Relaxed point defects in GaO2Zn2N (P63mc)

Each is one defect in a periodic cell, named by the atoms that it adds and removes. Nearby atoms may have rearranged, and its site needn't be the most stable one. Unless it was free, the lattice is the bulk crystal's, which may come from another functional.

O in place of one Zn atom (Ga18N18O37Zn35, charge -1, atomic moments summing to 0.8 μB), loosely relaxed in r2SCAN:
108
Lattice="9.6175 0 0 4.8087 8.329 0 0 0 15.6912" pbc="T T T"
Ga 3.219 1.854 0.023
Ga 6.415 1.857 0
Ga 4.818 4.63 0.025
Ga 8.022 4.631 0.02
Ga 11.231 4.635 0.024
Ga 6.421 7.405 0.019
Ga 9.628 7.409 0.03
Ga 12.832 7.399 0.001
O 3.228 1.854 1.938
O 6.398 1.872 1.909
O 9.631 1.854 1.9
O 8.011 4.631 1.936
O 11.237 4.639 1.939
O 6.418 7.394 1.935
O 12.838 7.377 1.91
O 4.815 4.628 1.953
O 9.633 7.41 1.96
Zn 8.045 0.941 2.613
Zn 1.594 0.938 2.683
Zn 4.836 0.937 2.717
Zn 3.202 3.695 2.675
Zn 6.423 3.694 2.677
Zn 9.627 3.679 2.683
Zn 4.813 6.487 2.675
Zn 8.022 6.478 2.691
Zn 11.246 6.491 2.716
O 7.666 0.723 4.406
O 1.738 0.858 4.536
O 9.628 3.857 4.534
O 4.784 0.951 4.638
O 3.23 3.712 4.605
O 6.404 3.708 4.607
O 11.234 6.441 4.638
O 4.812 6.465 4.606
O 8.007 6.473 4.615
Zn 3.154 1.854 5.308
Zn 6.466 1.851 5.315
Zn 4.816 4.63 5.327
Zn 8.053 4.588 5.295
Zn 11.2 4.577 5.307
Zn 9.632 7.409 5.278
Zn 12.853 7.448 5.314
Zn 6.398 7.455 5.294
O 9.311 1.668 6.111
N 3.199 1.854 7.34
N 6.411 1.856 7.341
N 4.803 4.619 7.344
N 7.998 4.627 7.324
N 11.221 4.617 7.339
N 6.403 7.384 7.323
N 9.619 7.402 7.317
N 12.83 7.394 7.34
N 9.629 1.854 7.443
Ga 4.803 0.923 7.816
Ga 6.407 3.704 7.85
Ga 4.811 6.467 7.85
Ga 8.015 6.477 7.807
Ga 11.217 6.472 7.816
Ga 1.661 0.867 7.859
Ga 7.923 0.868 7.906
Ga 3.202 3.698 7.853
Ga 9.6 3.776 7.858
O 1.603 0.928 9.796
O 4.818 0.93 9.775
O 8.024 0.929 9.821
O 3.211 3.703 9.8
O 6.42 3.705 9.798
O 9.621 3.698 9.795
O 4.817 6.481 9.799
O 8.021 6.48 9.767
O 11.23 6.481 9.776
Zn 3.219 1.852 10.498
Zn 6.403 1.862 10.514
Zn 9.631 1.858 10.527
Zn 4.815 4.629 10.501
Zn 8.018 4.642 10.502
Zn 11.229 4.636 10.498
Zn 6.427 7.397 10.502
Zn 9.624 7.406 10.476
Zn 12.829 7.389 10.513
O 3.211 1.851 12.429
O 6.414 1.852 12.44
O 9.625 1.853 12.448
O 4.812 4.626 12.431
O 8.021 4.633 12.431
O 11.226 4.627 12.429
O 6.422 7.402 12.432
O 9.621 7.402 12.41
O 12.828 7.399 12.44
Zn 1.615 0.921 13.183
Zn 4.808 0.915 13.177
Zn 8.015 0.922 13.177
Zn 3.209 3.7 13.185
Zn 6.416 3.708 13.179
Zn 9.622 3.71 13.183
Zn 4.818 6.473 13.18
Zn 8.026 6.482 13.188
Zn 11.214 6.477 13.178
N 1.619 0.927 15.165
N 4.816 0.925 15.16
N 8.022 0.927 15.161
N 3.216 3.706 15.171
N 6.419 3.71 15.162
N 9.628 3.713 15.167
N 4.821 6.477 15.162
N 8.028 6.483 15.174
N 11.224 6.482 15.161
Ga 9.63 1.856 15.678

O in place of one Ga atom (Ga17N18O37Zn36, charge +1), loosely relaxed in r2SCAN:
108
Lattice="9.6175 0 0 4.8087 8.329 0 0 0 15.6912" pbc="T T T"
Ga 3.221 1.855 0.032
Ga 6.401 1.853 0.032
Ga 4.811 4.642 0.024
Ga 6.376 7.434 0.028
Ga 9.62 7.405 0.024
Ga 12.85 7.427 0.022
Ga 7.869 4.676 0.062
Ga 11.372 4.669 0.06
O 8.023 4.619 1.939
O 11.206 4.619 1.938
O 6.412 7.4 1.945
O 9.613 7.394 1.948
O 12.812 7.401 1.943
O 3.21 1.845 1.95
O 6.402 1.847 1.951
O 4.806 4.625 1.95
O 9.613 1.865 2.135
Zn 1.583 0.935 2.674
Zn 4.806 0.915 2.683
Zn 8.026 0.934 2.674
Zn 3.209 3.684 2.686
Zn 6.402 3.684 2.688
Zn 9.615 3.68 2.717
Zn 4.801 6.486 2.679
Zn 8.009 6.488 2.684
Zn 11.215 6.488 2.684
O 1.614 0.921 4.617
O 4.809 0.923 4.607
O 8.005 0.921 4.618
O 3.206 3.704 4.604
O 6.412 3.705 4.607
O 9.618 3.722 4.64
O 4.809 6.477 4.604
O 8.015 6.477 4.603
O 11.221 6.477 4.603
Zn 9.619 1.85 5.341
Zn 6.413 7.404 5.349
Zn 3.209 1.851 5.35
Zn 6.412 1.851 5.35
Zn 4.81 4.631 5.352
Zn 8.011 4.635 5.359
Zn 11.229 4.634 5.358
Zn 9.619 7.403 5.351
Zn 12.825 7.404 5.35
N 3.203 1.849 7.347
N 6.408 1.849 7.347
N 4.806 4.624 7.347
N 6.41 7.397 7.347
N 9.615 7.399 7.348
N 12.819 7.397 7.347
N 9.614 1.849 7.35
N 8.01 4.623 7.355
N 11.22 4.624 7.355
Ga 1.603 0.92 7.855
Ga 4.806 0.922 7.86
Ga 8.009 0.92 7.855
Ga 3.206 3.699 7.865
Ga 6.408 3.699 7.866
Ga 9.616 3.701 7.865
Ga 4.807 6.475 7.863
Ga 8.014 6.475 7.867
Ga 11.217 6.475 7.867
O 1.612 0.92 9.8
O 4.81 0.919 9.801
O 8.011 0.92 9.8
O 3.208 3.705 9.813
O 6.414 3.707 9.813
O 9.619 3.708 9.824
O 4.811 6.479 9.806
O 8.018 6.477 9.816
O 11.219 6.476 9.815
Zn 9.621 1.836 10.449
Zn 3.214 1.848 10.491
Zn 6.409 1.849 10.486
Zn 4.811 4.633 10.504
Zn 8.007 4.635 10.504
Zn 11.233 4.633 10.503
Zn 6.412 7.403 10.5
Zn 9.62 7.407 10.511
Zn 12.827 7.402 10.499
O 3.207 1.844 12.428
O 6.404 1.848 12.423
O 9.615 1.822 12.405
O 4.808 4.632 12.446
O 6.407 7.397 12.44
O 12.821 7.392 12.438
O 8.016 4.618 12.475
O 11.217 4.615 12.473
O 9.615 7.394 12.453
Zn 9.615 3.66 12.967
Zn 1.593 0.925 13.146
Zn 8.015 0.926 13.142
Zn 3.227 3.679 13.149
Zn 4.807 0.922 13.166
Zn 6.387 3.679 13.152
Zn 4.804 6.481 13.173
Zn 8.005 6.493 13.165
Zn 11.223 6.491 13.167
N 1.705 0.904 15.089
N 7.899 0.895 15.078
N 4.809 0.911 15.168
N 9.659 3.473 15.195
N 3.237 3.689 15.153
N 6.391 3.691 15.158
N 4.81 6.478 15.176
N 8.022 6.47 15.173
N 11.212 6.462 15.173
O 9.636 2.294 15.61

O in place of one Ga atom (Ga17N18O37Zn36, charge -1), loosely relaxed in r2SCAN:
108
Lattice="9.6175 0 0 4.8087 8.329 0 0 0 15.6912" pbc="T T T"
Ga 6.404 1.842 0.028
Ga 3.206 1.862 0.036
Ga 4.821 4.646 0.026
Ga 8.007 4.594 0.029
Ga 6.385 7.443 0.024
Ga 9.612 7.4 0.017
Ga 12.81 7.419 0.022
Ga 11.248 4.603 0.052
O 3.219 1.855 1.971
O 6.379 1.853 1.968
O 4.813 4.63 1.967
O 8.021 4.616 1.951
O 11.221 4.617 1.971
O 6.419 7.389 1.96
O 9.611 7.394 1.963
O 12.804 7.373 1.962
O 9.609 1.836 2.387
Zn 8.004 0.917 2.639
Zn 1.598 0.926 2.661
Zn 4.801 0.912 2.678
Zn 3.21 3.695 2.677
Zn 6.418 3.691 2.673
Zn 9.617 3.676 2.686
Zn 4.804 6.493 2.671
Zn 8.01 6.466 2.669
Zn 11.209 6.469 2.676
O 1.655 0.9 4.645
O 4.807 0.924 4.613
O 7.962 0.898 4.633
O 3.212 3.709 4.613
O 6.409 3.709 4.61
O 4.809 6.478 4.61
O 8.015 6.478 4.605
O 11.216 6.478 4.611
O 9.618 3.758 4.655
Zn 9.614 1.844 5.215
Zn 3.214 1.857 5.347
Zn 6.407 1.855 5.342
Zn 4.812 4.635 5.344
Zn 8.01 4.637 5.35
Zn 11.229 4.635 5.348
Zn 6.416 7.401 5.346
Zn 9.616 7.405 5.34
Zn 12.821 7.402 5.342
N 3.208 1.856 7.348
N 6.402 1.858 7.344
N 9.613 1.852 7.281
N 4.806 4.632 7.344
N 11.225 4.632 7.349
N 6.411 7.4 7.348
N 9.614 7.406 7.342
N 12.821 7.398 7.345
N 8.005 4.635 7.35
Ga 1.594 0.933 7.823
Ga 8.016 0.932 7.82
Ga 9.615 3.697 7.819
Ga 4.806 0.928 7.865
Ga 3.207 3.705 7.863
Ga 6.407 3.706 7.862
Ga 4.807 6.481 7.867
Ga 8.014 6.483 7.871
Ga 11.218 6.482 7.862
O 1.608 0.936 9.77
O 4.809 0.93 9.802
O 8.01 0.935 9.766
O 3.218 3.713 9.8
O 6.405 3.713 9.799
O 9.618 3.715 9.771
O 4.811 6.489 9.806
O 8.016 6.498 9.809
O 11.217 6.499 9.8
Zn 3.205 1.859 10.507
Zn 6.417 1.857 10.505
Zn 9.616 1.856 10.459
Zn 4.812 4.642 10.529
Zn 8.014 4.639 10.486
Zn 11.225 4.64 10.479
Zn 6.41 7.428 10.518
Zn 9.62 7.417 10.53
Zn 12.825 7.426 10.512
O 3.207 1.867 12.431
O 6.402 1.863 12.427
O 9.609 1.86 12.38
O 7.995 4.648 12.42
O 11.243 4.649 12.411
O 6.4 7.421 12.445
O 12.824 7.412 12.434
O 4.81 4.64 12.459
O 9.613 7.407 12.46
Zn 9.622 3.717 13.067
Zn 4.806 0.939 13.199
Zn 1.567 0.967 13.192
Zn 8.042 0.956 13.21
Zn 3.203 3.704 13.191
Zn 6.411 3.695 13.188
Zn 4.798 6.497 13.198
Zn 7.993 6.493 13.194
Zn 11.232 6.492 13.196
N 1.714 0.92 15.121
N 7.84 0.854 15.117
N 9.669 3.621 15.062
N 4.788 0.917 15.191
N 3.227 3.71 15.19
N 6.409 3.696 15.185
N 8.014 6.449 15.191
N 11.193 6.431 15.191
N 4.8 6.488 15.193
O 9.645 2.245 15.313

O in place of one Ga atom (Ga17N18O37Zn36, charge -3), loosely relaxed in r2SCAN:
108
Lattice="9.6175 0 0 4.8087 8.329 0 0 0 15.6912" pbc="T T T"
Ga 6.502 1.842 0.001
Ga 4.824 4.633 0.019
Ga 7.975 4.696 0.038
Ga 11.271 4.67 0.02
O 9.451 2.87 0.532
O 12.804 7.36 1.945
O 3.22 1.86 1.971
O 6.414 1.863 1.971
O 4.809 4.621 1.972
O 11.254 4.647 1.954
O 7.957 4.703 1.975
O 6.417 7.385 1.955
O 9.623 7.416 1.955
Zn 9.596 3.555 2.406
Zn 4.818 0.938 2.632
Zn 4.808 6.493 2.63
Zn 1.662 0.889 2.66
Zn 7.96 0.864 2.657
Zn 3.194 3.7 2.659
Zn 6.43 3.702 2.66
Zn 8.024 6.505 2.673
Zn 11.203 6.461 2.656
O 9.613 1.698 2.882
O 4.812 0.916 4.585
O 3.22 3.7 4.61
O 6.4 3.698 4.613
O 9.617 3.795 4.551
O 4.809 6.464 4.592
O 8.022 6.474 4.616
O 11.211 6.463 4.602
O 1.746 0.846 4.69
O 7.875 0.837 4.691
Zn 9.617 1.833 5.011
Zn 3.248 1.857 5.346
Zn 6.378 1.855 5.346
Zn 4.811 4.627 5.328
Zn 8.039 4.61 5.294
Zn 11.198 4.605 5.295
Zn 6.418 7.364 5.341
Zn 9.622 7.404 5.311
Zn 12.813 7.353 5.339
N 9.614 1.833 7.199
N 4.807 4.613 7.336
N 8.008 4.615 7.317
N 11.22 4.612 7.317
N 6.41 7.374 7.347
N 9.615 7.393 7.326
N 12.818 7.37 7.347
N 3.214 1.848 7.351
N 6.398 1.847 7.351
Ga 1.586 0.92 7.775
Ga 8.027 0.918 7.771
Ga 9.614 3.664 7.785
Ga 4.806 0.912 7.859
Ga 3.2 3.697 7.856
Ga 6.414 3.695 7.856
Ga 4.807 6.461 7.858
Ga 8.019 6.458 7.851
Ga 11.21 6.455 7.851
O 1.604 0.917 9.731
O 8.021 0.913 9.727
O 9.619 3.684 9.737
O 4.811 0.91 9.788
O 3.205 3.708 9.792
O 6.42 3.708 9.791
O 4.814 6.457 9.786
O 8.028 6.46 9.788
O 11.208 6.456 9.786
Zn 3.195 1.841 10.491
Zn 6.432 1.839 10.483
Zn 9.621 1.837 10.461
Zn 4.814 4.617 10.534
Zn 8.042 4.608 10.53
Zn 11.199 4.604 10.53
Zn 6.418 7.407 10.485
Zn 9.62 7.397 10.528
Zn 12.824 7.401 10.474
O 9.61 1.802 12.362
O 3.215 1.853 12.4
O 6.405 1.856 12.392
O 8.045 4.6 12.448
O 11.191 4.59 12.449
O 6.41 7.376 12.396
O 9.616 7.408 12.443
O 12.821 7.35 12.383
O 4.813 4.612 12.451
Zn 1.576 0.924 13.232
Zn 4.811 0.944 13.216
Zn 8.018 0.894 13.212
Zn 3.193 3.678 13.203
Zn 6.431 3.678 13.205
Zn 4.809 6.481 13.199
Zn 8.004 6.471 13.202
Zn 11.221 6.463 13.194
Zn 9.614 3.545 13.285
N 1.708 0.899 15.117
N 7.924 0.851 15.094
N 4.828 0.971 15.201
N 3.23 3.716 15.19
N 6.422 3.716 15.189
N 9.617 3.898 15.215
N 4.819 6.472 15.185
N 8.01 6.521 15.181
N 11.217 6.488 15.171
Ga 3.171 1.84 15.689
Ga 9.623 7.442 15.679
Ga 6.399 7.487 15.68
Ga 12.831 7.451 15.664

O in place of one Ga atom (Ga17N18O37Zn36, charge -2, atomic moments summing to 0.8 μB), loosely relaxed in r2SCAN:
108
Lattice="9.6175 0 0 4.8087 8.329 0 0 0 15.6912" pbc="T T T"
Ga 6.456 1.847 0
Ga 3.17 1.887 0.022
Ga 4.822 4.647 0.019
Ga 7.973 4.689 0.01
Ga 11.295 4.731 0.023
Ga 6.385 7.449 0.017
O 9.702 2.77 0.38
O 8.014 4.619 1.933
O 11.246 4.655 1.944
O 9.608 7.411 1.95
O 12.799 7.354 1.948
O 3.206 1.865 1.969
O 6.392 1.859 1.959
O 4.813 4.623 1.965
O 6.434 7.349 1.958
Zn 9.645 3.519 2.402
Zn 1.67 0.856 2.686
Zn 4.801 0.932 2.654
Zn 7.933 0.858 2.671
Zn 3.193 3.71 2.671
Zn 6.429 3.698 2.664
Zn 8.04 6.437 2.67
Zn 4.799 6.491 2.656
Zn 11.191 6.469 2.676
O 9.61 1.672 2.809
O 9.623 3.778 4.53
O 4.806 0.919 4.594
O 3.22 3.706 4.609
O 6.402 3.704 4.605
O 4.808 6.47 4.603
O 8.025 6.462 4.603
O 11.208 6.469 4.608
O 1.737 0.848 4.687
O 7.879 0.848 4.681
Zn 9.616 1.831 5.022
Zn 4.812 4.631 5.339
Zn 8.049 4.6 5.298
Zn 11.193 4.606 5.299
Zn 6.428 7.359 5.35
Zn 9.615 7.405 5.325
Zn 3.24 1.865 5.354
Zn 6.376 1.862 5.352
Zn 12.811 7.363 5.35
N 9.611 1.839 7.204
N 4.804 4.621 7.341
N 8.01 4.617 7.316
N 11.222 4.619 7.318
N 9.611 7.4 7.335
N 3.21 1.852 7.355
N 6.397 1.854 7.353
N 6.411 7.382 7.352
N 12.819 7.378 7.353
Ga 1.582 0.927 7.786
Ga 8.025 0.924 7.781
Ga 9.616 3.67 7.789
Ga 4.804 0.921 7.865
Ga 3.2 3.701 7.859
Ga 6.412 3.703 7.856
Ga 4.808 6.468 7.864
Ga 8.015 6.461 7.857
Ga 11.21 6.463 7.852
O 1.598 0.927 9.746
O 8.02 0.928 9.74
O 9.617 3.691 9.747
O 4.805 0.92 9.798
O 3.202 3.713 9.801
O 6.417 3.716 9.795
O 4.813 6.47 9.797
O 8.022 6.47 9.798
O 11.207 6.467 9.793
Zn 3.192 1.848 10.495
Zn 6.425 1.849 10.478
Zn 9.617 1.845 10.467
Zn 4.811 4.627 10.525
Zn 8.037 4.615 10.519
Zn 11.199 4.614 10.52
Zn 6.414 7.417 10.491
Zn 9.618 7.405 10.522
Zn 12.821 7.414 10.472
O 9.601 1.835 12.383
O 3.187 1.867 12.418
O 6.393 1.867 12.396
O 4.804 4.632 12.45
O 8.023 4.626 12.447
O 11.185 4.618 12.449
O 6.396 7.409 12.415
O 9.603 7.424 12.445
O 12.817 7.388 12.39
Zn 1.555 0.947 13.216
Zn 8.007 0.924 13.207
Zn 4.797 0.958 13.2
Zn 9.595 3.609 13.229
Zn 3.188 3.704 13.189
Zn 6.412 3.691 13.188
Zn 4.792 6.496 13.193
Zn 7.994 6.493 13.183
Zn 11.217 6.493 13.176
N 1.718 0.886 15.127
N 7.904 0.885 15.102
N 4.786 0.979 15.188
N 3.221 3.739 15.18
N 6.414 3.719 15.179
N 9.665 3.872 15.193
N 4.801 6.489 15.185
N 8.012 6.518 15.171
N 11.214 6.529 15.157
Ga 9.617 7.457 15.685
Ga 12.827 7.479 15.684

N in place of one Zn atom (Ga18N19O36Zn35, charge +1), loosely relaxed in r2SCAN:
108
Lattice="9.6175 0 0 4.8087 8.329 0 0 0 15.6912" pbc="T T T"
Ga 3.205 1.849 0.027
Ga 6.414 1.85 0.029
Ga 9.617 1.851 0.024
Ga 4.81 4.628 0.019
Ga 8.016 4.624 0.028
Ga 11.221 4.625 0.027
Ga 6.413 7.403 0.026
Ga 9.618 7.404 0.032
Ga 12.824 7.401 0.028
O 9.612 1.846 1.948
O 3.203 1.847 1.955
O 6.405 1.848 1.955
O 4.807 4.626 1.956
O 8.016 4.62 1.959
O 11.213 4.62 1.958
O 6.41 7.4 1.955
O 9.615 7.399 1.967
O 12.819 7.396 1.954
Zn 3.2 3.696 2.648
Zn 1.577 0.935 2.689
Zn 4.804 0.922 2.675
Zn 8.027 0.93 2.688
Zn 6.413 3.694 2.653
Zn 9.614 3.667 2.707
Zn 4.806 6.481 2.654
Zn 8.009 6.47 2.672
Zn 11.218 6.469 2.673
O 1.744 0.85 4.576
O 7.86 0.836 4.572
O 4.806 0.932 4.616
O 3.225 3.711 4.597
O 6.402 3.707 4.601
O 9.624 3.848 4.593
O 4.81 6.464 4.602
O 8.011 6.473 4.615
O 11.225 6.468 4.615
Zn 3.199 1.864 5.27
Zn 6.422 1.859 5.273
Zn 4.815 4.629 5.299
Zn 8.014 4.615 5.271
Zn 11.234 4.614 5.272
Zn 6.403 7.411 5.269
Zn 9.621 7.405 5.275
Zn 12.836 7.406 5.273
N 9.619 1.853 5.769
N 9.638 1.879 6.927
N 3.219 1.875 7.313
N 6.396 1.874 7.317
N 4.809 4.627 7.326
N 7.985 4.627 7.311
N 11.251 4.625 7.315
N 6.399 7.376 7.309
N 9.619 7.404 7.32
N 12.836 7.376 7.316
Ga 4.805 0.922 7.842
Ga 8.019 6.478 7.833
Ga 11.215 6.474 7.842
Ga 1.851 0.778 7.909
Ga 7.755 0.774 7.927
Ga 3.224 3.711 7.869
Ga 6.395 3.713 7.867
Ga 9.616 3.981 7.903
Ga 4.811 6.458 7.866
O 9.62 3.678 9.749
O 1.585 0.937 9.752
O 4.814 0.931 9.776
O 8.036 0.937 9.763
O 3.207 3.702 9.792
O 6.419 3.705 9.79
O 4.816 6.482 9.789
O 8.02 6.481 9.77
O 11.228 6.48 9.777
Zn 3.224 1.866 10.534
Zn 6.4 1.874 10.537
Zn 9.624 1.855 10.538
Zn 4.814 4.63 10.526
Zn 8.004 4.642 10.531
Zn 11.242 4.635 10.531
Zn 6.419 7.384 10.532
Zn 9.626 7.409 10.522
Zn 12.838 7.382 10.537
O 3.201 1.84 12.439
O 6.411 1.841 12.442
O 9.615 1.843 12.436
O 4.806 4.62 12.439
O 8.017 4.62 12.436
O 11.214 4.618 12.437
O 6.412 7.399 12.438
O 9.615 7.395 12.436
O 12.82 7.398 12.442
Zn 1.6 0.913 13.206
Zn 4.805 0.91 13.205
Zn 8.009 0.914 13.207
Zn 3.203 3.692 13.201
Zn 6.407 3.694 13.202
Zn 9.613 3.693 13.205
Zn 4.806 6.467 13.202
Zn 8.014 6.469 13.205
Zn 11.212 6.469 13.204
N 1.602 0.925 15.183
N 4.811 0.925 15.186
N 8.016 0.923 15.184
N 3.207 3.7 15.182
N 6.413 3.7 15.183
N 9.619 3.702 15.181
N 4.811 6.479 15.182
N 8.018 6.476 15.187
N 11.219 6.478 15.186

N in place of one Zn atom (Ga18N19O36Zn35, charge +3), loosely relaxed in r2SCAN:
108
Lattice="9.6175 0 0 4.8087 8.329 0 0 0 15.6912" pbc="T T T"
O 6.392 1.84 1.935
O 4.803 4.619 1.936
O 9.599 7.389 1.946
O 12.808 7.386 1.936
O 3.192 1.845 1.971
O 9.56 1.815 1.953
O 7.997 4.618 1.99
O 11.21 4.611 1.976
O 6.398 7.381 1.985
Zn 1.571 0.921 2.351
Zn 9.604 3.668 2.375
Zn 4.815 0.904 2.621
Zn 3.218 3.705 2.615
Zn 6.379 3.672 2.621
Zn 4.771 6.458 2.62
Zn 8.018 6.475 2.641
Zn 11.21 6.488 2.622
Zn 7.959 0.89 2.694
O 7.886 0.849 4.58
O 4.722 0.891 4.57
O 3.196 3.694 4.572
O 6.388 3.684 4.574
O 11.151 6.419 4.571
O 4.784 6.463 4.573
O 7.982 6.457 4.602
O 1.187 1.271 5.06
O 9.701 3.176 5.057
Zn 6.41 1.813 5.282
Zn 4.803 4.622 5.328
Zn 9.606 7.396 5.336
Zn 12.795 7.418 5.283
Zn 3.378 1.954 5.393
Zn 7.816 4.667 5.391
Zn 11.397 4.722 5.392
Zn 6.349 7.206 5.391
N 10.04 2.098 5.697
N 9.795 1.958 6.992
N 3.243 1.874 7.337
N 6.412 1.881 7.291
N 4.817 4.631 7.323
N 8.004 4.647 7.33
N 11.262 4.645 7.336
N 6.425 7.383 7.33
N 9.628 7.409 7.328
N 12.849 7.386 7.293
Ga 7.884 0.849 7.813
Ga 1.733 0.857 7.855
Ga 4.833 0.918 7.879
Ga 3.236 3.717 7.92
Ga 6.405 3.71 7.889
Ga 9.625 3.848 7.856
Ga 4.813 6.468 7.888
Ga 8.041 6.492 7.901
Ga 11.225 6.499 7.879
O 1.592 0.948 9.729
O 8.076 0.958 9.688
O 9.633 3.68 9.731
O 4.834 0.933 9.789
O 3.219 3.708 9.818
O 6.429 3.705 9.795
O 4.822 6.488 9.795
O 8.029 6.486 9.806
O 11.242 6.493 9.789
Zn 3.225 1.851 10.528
Zn 6.446 1.854 10.517
Zn 9.639 1.863 10.542
Zn 4.83 4.638 10.542
Zn 8.032 4.628 10.53
Zn 11.232 4.641 10.53
Zn 6.422 7.416 10.53
Zn 9.638 7.413 10.538
Zn 12.845 7.428 10.517
O 3.197 1.842 12.444
O 6.416 1.844 12.429
O 9.622 1.85 12.448
O 8.021 4.619 12.446
O 11.211 4.62 12.445
O 6.412 7.408 12.446
O 12.822 7.405 12.429
O 4.81 4.624 12.457
O 9.616 7.399 12.452
Zn 1.606 0.917 13.194
Zn 4.81 0.921 13.177
Zn 8.007 0.917 13.173
Zn 3.203 3.696 13.177
Zn 6.412 3.691 13.18
Zn 9.615 3.702 13.196
Zn 4.804 6.478 13.179
Zn 8.013 6.473 13.184
Zn 11.22 6.476 13.179
N 1.6 0.917 15.215
N 4.804 0.919 15.176
N 7.997 0.912 15.162
N 3.203 3.699 15.182
N 6.41 3.694 15.179
N 9.61 3.697 15.214
N 4.802 6.477 15.178
N 8.01 6.471 15.19
N 11.215 6.471 15.178
Ga 9.585 1.829 15.639
Ga 6.404 1.842 15.687
Ga 3.217 1.854 15.671
Ga 4.809 4.625 15.674
Ga 7.994 4.628 15.682
Ga 11.227 4.63 15.675
Ga 6.405 7.378 15.678
Ga 9.615 7.399 15.685
Ga 12.814 7.397 15.688

N in place of one Zn atom (Ga18N19O36Zn35, charge -1), loosely relaxed in r2SCAN:
108
Lattice="9.6175 0 0 4.8087 8.329 0 0 0 15.6912" pbc="T T T"
Ga 9.622 1.849 0.013
Ga 3.212 1.851 0.026
Ga 6.41 1.851 0.019
Ga 4.812 4.626 0.021
Ga 8.018 4.628 0.025
Ga 11.224 4.629 0.024
Ga 6.414 7.401 0.024
Ga 9.621 7.404 0.03
Ga 12.826 7.399 0.016
O 9.624 1.837 1.926
O 3.219 1.85 1.939
O 6.404 1.852 1.931
O 4.813 4.618 1.95
O 8.018 4.614 1.942
O 11.233 4.624 1.939
O 6.415 7.38 1.939
O 12.827 7.371 1.926
O 9.623 7.396 1.96
Zn 1.589 0.925 2.702
Zn 4.815 0.922 2.705
Zn 8.035 0.919 2.668
Zn 3.202 3.69 2.677
Zn 6.421 3.688 2.677
Zn 9.629 3.662 2.698
Zn 4.808 6.476 2.675
Zn 8.017 6.46 2.698
Zn 11.228 6.468 2.71
O 7.745 0.705 4.482
O 1.827 0.794 4.537
O 9.684 3.881 4.549
O 4.835 0.936 4.628
O 3.251 3.707 4.608
O 6.426 3.7 4.608
O 4.823 6.44 4.605
O 8.037 6.422 4.623
O 11.244 6.434 4.636
Zn 3.203 1.846 5.293
Zn 6.501 1.849 5.326
Zn 8.082 4.536 5.342
Zn 4.843 4.612 5.341
Zn 11.248 4.584 5.345
Zn 6.427 7.399 5.286
Zn 9.637 7.396 5.283
Zn 12.857 7.388 5.336
N 9.218 2.002 5.99
N 9.605 1.888 7.204
N 3.208 1.868 7.33
N 6.403 7.38 7.317
N 9.62 7.407 7.331
N 6.377 1.875 7.352
N 4.793 4.634 7.354
N 7.985 4.648 7.365
N 11.201 4.615 7.375
N 12.826 7.418 7.364
Ga 1.639 0.892 7.749
Ga 4.789 0.928 7.838
Ga 8.012 6.494 7.833
Ga 7.881 0.901 7.903
Ga 3.199 3.705 7.868
Ga 6.395 3.719 7.865
Ga 9.568 3.8 7.932
Ga 4.808 6.48 7.861
Ga 11.214 6.478 7.853
O 1.561 0.959 9.715
O 4.805 0.935 9.795
O 8.02 0.943 9.808
O 3.205 3.712 9.813
O 6.412 3.715 9.814
O 9.615 3.731 9.85
O 4.812 6.487 9.806
O 8.014 6.505 9.79
O 11.222 6.498 9.804
Zn 3.181 1.848 10.474
Zn 6.394 1.871 10.523
Zn 9.622 1.875 10.528
Zn 4.808 4.64 10.519
Zn 7.995 4.669 10.528
Zn 11.236 4.655 10.527
Zn 6.411 7.444 10.475
Zn 9.617 7.419 10.515
Zn 12.83 7.406 10.517
O 3.199 1.847 12.412
O 6.41 1.851 12.448
O 9.619 1.85 12.45
O 4.809 4.627 12.448
O 6.412 7.412 12.411
O 9.616 7.405 12.444
O 12.824 7.405 12.444
O 8.01 4.634 12.454
O 11.224 4.63 12.454
Zn 1.607 0.921 13.19
Zn 4.798 0.927 13.188
Zn 8.01 0.923 13.194
Zn 3.206 3.691 13.188
Zn 6.409 3.702 13.196
Zn 9.616 3.706 13.193
Zn 4.816 6.481 13.184
Zn 8.007 6.487 13.192
Zn 11.216 6.481 13.195
N 1.611 0.924 15.173
N 4.81 0.922 15.172
N 8.016 0.925 15.176
N 3.21 3.701 15.174
N 6.416 3.703 15.178
N 9.622 3.702 15.177
N 4.814 6.476 15.169
N 8.019 6.48 15.178
N 11.22 6.479 15.177
